Relaxed structures from a DFT study of these cases:
- bulk tetragonal (P4mm) BaTiO3; stress-free
- bulk fcc Au; stress-free
- a shorted capacitor of tetragonal (P4mm) BaTiO3 (001) between Au(001) electrodes; 17 cation planes thick, ending in BaO, fcc Au strained to fit the film, abrupt single-domain model

They can include metastable forms, forms that only their symmetry keeps from distorting, and reference structures, such as a clean host or a free molecule. Many lattices were held, and may come from another functional. Learned potentials proposed many of the starting structures, and made any amorphous part.

A periodic stack of film and electrode (10 Au, 9 Ba, 25 O and 8 Ti atoms), relaxed in r2SCAN+rVV10 with its third lattice vector free:
52
Lattice="3.9652 0 0 0 3.9652 0 0 0 47.0495" pbc="T T T"
Ba 0 0 0.073
O 1.983 0 1.938
O 0 1.983 1.938
Ti 1.983 1.983 2.017
O 1.983 1.983 3.899
Ba 0 0 4.014
O 1.983 0 5.967
O 0 1.983 5.967
Ti 1.983 1.983 6.077
O 1.983 1.983 7.939
Ba 0 0 8.037
O 1.983 0 10.003
O 0 1.983 10.003
Ti 1.983 1.983 10.118
O 1.983 1.983 11.978
Ba 0 0 12.073
O 1.983 0 14.04
O 0 1.983 14.04
Ti 1.983 1.983 14.154
O 1.983 1.983 16.014
Ba 0 0 16.109
O 1.983 0 18.077
O 0 1.983 18.077
Ti 1.983 1.983 18.191
Ba 0 0 20.146
O 1.983 1.983 20.051
O 1.983 0 22.114
O 0 1.983 22.114
Ti 1.983 1.983 22.228
O 1.983 1.983 24.087
Ba 0 0 24.182
O 1.983 0 26.153
O 0 1.983 26.153
Ti 1.983 1.983 26.266
O 1.983 1.983 28.121
Ba 0 0 28.22
O 1.983 0 30.225
O 0 1.983 30.225
Ti 1.983 1.983 30.332
O 1.983 1.983 32.147
Ba 0 0 32.262
Au 1.983 1.983 35.401
Au 0 0 35.556
Au 1.983 0 37.682
Au 0 1.983 37.682
Au 0 0 39.859
Au 1.983 1.983 39.862
Au 1.983 0 42.039
Au 0 1.983 42.039
Au 0 0 44.005
Au 1.983 1.983 44.654
O 1.983 1.983 46.943
